Relaxed point defects in HfTi2C2 (R-3m)

Each is one defect in a periodic cell, named by the atoms that it adds and removes. Nearby atoms may have rearranged, and its site needn't be the most stable one. Unless it was free, the lattice is the bulk crystal's, which may come from another functional.

One interstitial H atom (C14HHf7Ti14, net moment 3.5 μB), relaxed in r2SCAN with the lattice free:
36
Lattice="-7.9127 -2.7411 0 14.2429 -2.7411 0 23.7382 -4.5684 7.5999" pbc="T T T"
C -0.001 -3.653 1.414
C 6.338 -3.652 1.414
C 9.495 -3.658 1.406
C 12.669 -3.657 1.406
C 15.829 -3.655 1.411
C 3.168 -3.649 1.406
C 4.752 -0.919 1.413
Ti 4.737 -4.576 2.47
Ti 7.906 -4.572 2.473
Ti 11.082 -4.553 2.47
Ti 14.255 -4.575 2.473
Ti 17.413 -4.558 2.473
Ti 20.577 -4.569 2.473
Ti 9.512 -1.836 2.47
H 11.082 -2.741 3.271
Ti 9.495 -5.484 5.118
Ti 12.668 -5.486 5.116
Ti 15.83 -5.478 5.118
Ti 18.995 -5.477 5.116
Ti 22.154 -5.484 5.116
Ti 25.324 -5.482 5.13
Ti 28.493 -5.485 5.118
C 25.324 -9.137 6.168
C 14.247 -6.396 6.168
C 17.413 -6.395 6.17
C 20.577 -6.396 6.168
C 23.741 -6.395 6.17
C 26.907 -6.397 6.17
C 30.072 -6.396 6.172
Hf 15.827 -7.308 7.598
Hf 18.997 -7.309 7.598
Hf 22.159 -7.31 7.599
Hf 25.324 -7.312 7.598
Hf 28.49 -7.31 7.599
Hf 31.655 -7.309 7.599
Hf 34.82 -7.31 7.585

Cu in place of one Hf atom (C24CuHf11Ti24, net moment 2 μB), relaxed in r2SCAN:
60
Lattice="4.7444 -8.2175 0 1.5815 6.3914 7.5899 -9.4887 -5.4783 0" pbc="T T T"
Hf -6.313 -10.968 0.002
Hf -3.167 -10.966 0.003
Hf -7.91 -8.201 0.002
Hf -4.737 -8.213 0.003
Hf -1.578 -8.214 0.001
Hf 1.601 -8.215 0.002
Hf -6.336 -5.477 0.003
Hf -3.159 -5.477 0.001
Hf 0.001 -5.478 0.001
Hf -4.739 -2.736 0.002
Hf -1.57 -2.724 0.002
C -6.33 -9.133 1.414
C -3.157 -9.135 1.421
C 0.006 -9.122 1.419
C -4.745 -6.384 1.421
C -1.576 -6.388 1.416
C 1.607 -6.399 1.415
C -6.34 -3.661 1.414
C -3.153 -3.651 1.419
C 0.006 -3.627 1.415
C -4.738 -11.827 1.482
C -7.868 -6.407 1.482
C -1.613 -0.932 1.493
Ti 3.214 -7.319 2.443
Ti -7.941 -4.585 2.44
Ti 0.013 -1.775 2.443
Ti -4.743 -10.017 2.479
Ti -1.57 -10.047 2.471
Ti -6.303 -7.316 2.479
Ti -3.158 -7.302 2.475
Ti -0.001 -7.29 2.466
Ti -4.741 -4.554 2.471
Ti -1.57 -4.573 2.466
Ti 1.576 -4.568 2.472
Ti -3.186 -1.839 2.484
Ti -3.158 -5.523 5.149
Ti 0.026 -5.464 5.113
Ti -4.724 -2.727 5.125
Ti -1.583 -2.732 5.125
Ti 1.579 -2.746 5.124
Ti -6.362 0.026 5.148
Ti -3.158 -0.005 5.125
Ti 0.002 0.001 5.116
Ti 3.142 0.02 5.116
Ti -1.589 2.74 5.124
Ti 1.588 2.712 5.116
Ti 4.788 -2.714 5.152
C -1.545 -6.371 6.11
C 4.713 -0.891 6.105
C 1.585 4.528 6.105
C -3.159 -3.673 6.179
C -0.003 -3.651 6.177
C 3.186 -3.639 6.176
C -4.76 -0.899 6.179
C -1.582 -0.913 6.174
C 1.588 -0.916 6.172
C -3.164 1.823 6.177
C 0.001 1.833 6.172
C 3.179 1.835 6.18
Cu -3.152 -7.301 7.581

Cu in place of one Ti atom (C24CuHf12Ti23, net moment 2.3 μB), relaxed in r2SCAN:
60
Lattice="4.7444 -8.2175 0 1.5815 6.3914 7.5899 -9.4887 -5.4783 0" pbc="T T T"
Hf 1.584 -8.219 0.011
Hf 3.166 -5.48 0.004
Hf -1.581 -2.736 0.011
Hf 1.582 -2.736 0.004
Hf 0.004 0.002 0.015
C -4.744 -11.869 1.443
C -6.322 -9.128 1.411
C -3.158 -9.125 1.411
C -0.008 -9.131 1.415
C -7.907 -6.392 1.443
C -4.737 -6.39 1.411
C -1.579 -6.39 1.397
C 1.581 -6.39 1.423
C -6.327 -3.653 1.413
C -3.168 -3.658 1.415
C 0.001 -3.653 1.423
C -1.585 -0.915 1.438
Ti -4.735 -10.028 2.475
Ti -1.595 -10.041 2.472
Ti -6.308 -7.304 2.475
Ti -3.152 -7.298 2.467
Ti 0 -7.309 2.475
Ti 3.149 -7.296 2.489
Ti -7.893 -4.557 2.485
Ti -4.749 -4.578 2.472
Ti -1.586 -4.563 2.475
Ti 1.593 -4.558 2.48
Ti -3.185 -1.839 2.479
Ti 0 -1.843 2.489
Ti -3.165 -5.482 5.117
Ti 0.012 -5.472 5.105
Ti -4.759 -2.748 5.112
Ti -1.603 -2.728 5.109
Ti 1.604 -2.725 5.115
Ti 4.744 -2.74 5.121
Ti -6.33 0 5.117
Ti -3.164 -0.024 5.109
Ti 3.161 -0.023 5.12
Ti 1.561 2.749 5.12
Ti -1.558 2.752 5.115
Cu 0.002 0.001 5.156
C -1.578 -6.389 6.165
C -3.172 -3.658 6.166
C 0.001 -3.63 6.154
C 3.171 -3.648 6.175
C -4.754 -0.918 6.166
C -1.624 -0.938 6.162
C 1.625 -0.937 6.171
C 4.751 -0.918 6.177
C -3.143 1.816 6.154
C 3.141 1.814 6.166
C 0.001 1.876 6.171
C 1.58 4.573 6.177
Hf -1.581 -4.568 7.586
Hf -3.167 -1.828 7.587
Hf 0 -1.815 7.562
Hf -4.746 0.914 7.586
Hf -1.572 0.908 7.562
Hf 1.575 0.909 7.574
Hf -3.169 3.649 7.588

Cu in place of one C atom (C23CuHf12Ti24, net moment 2.6 μB), relaxed in r2SCAN:
60
Lattice="4.7444 -8.2175 0 1.5815 6.3914 7.5899 -9.4887 -5.4783 0" pbc="T T T"
C -4.736 -11.88 1.379
C -3.175 -9.167 1.377
C 0 -9.153 1.378
C -6.337 -9.137 1.376
C -7.912 -6.379 1.379
C -4.782 -6.384 1.377
C 1.618 -6.381 1.371
C -6.331 -3.655 1.392
C -3.183 -3.641 1.378
C 0.027 -3.626 1.371
C -1.568 -0.906 1.374
Ti -4.772 -10.06 2.437
Ti -1.587 -10.042 2.443
Ti -6.354 -7.32 2.437
Ti 3.196 -7.306 2.433
Ti -7.907 -4.565 2.437
Ti -4.746 -4.571 2.443
Ti 1.573 -4.57 2.439
Ti -3.142 -1.814 2.438
Ti 0.016 -1.797 2.433
Ti -3.508 -7.504 2.555
Ti 0.342 -7.494 2.552
Ti -1.575 -4.174 2.552
Cu -1.583 -6.392 3.061
Ti -3.166 -5.473 5.077
Ti 0.01 -5.472 5.098
Ti 4.718 -2.754 5.072
Ti -4.742 -2.738 5.068
Ti -1.577 -2.716 5.097
Ti 1.565 -2.741 5.084
Ti -6.323 -0.005 5.077
Ti -3.14 -0.007 5.097
Ti 0.022 0.012 5.125
Ti 3.164 -0.012 5.074
Ti -1.592 2.726 5.084
Ti 1.572 2.746 5.074
C -1.583 -6.392 6.149
C 3.145 -3.662 6.127
C -3.158 -3.649 6.13
C -4.739 -0.91 6.13
C 4.741 -0.914 6.125
C 3.15 1.819 6.142
C 1.579 4.563 6.125
C -0.003 -3.631 6.165
C -1.563 -0.902 6.166
C 1.577 -0.909 6.166
C -3.146 1.813 6.165
C 0.001 1.82 6.166
Hf -3.166 -7.306 7.54
Hf -4.738 -4.563 7.544
Hf -6.321 -1.822 7.544
Hf -3.175 -1.833 7.541
Hf 3.169 -1.832 7.536
Hf -0.002 3.66 7.536
Hf -1.583 -4.57 7.555
Hf 1.579 -4.566 7.564
Hf 0 -1.851 7.581
Hf -4.749 0.915 7.555
Hf -1.603 0.926 7.581
Hf 1.613 0.932 7.566
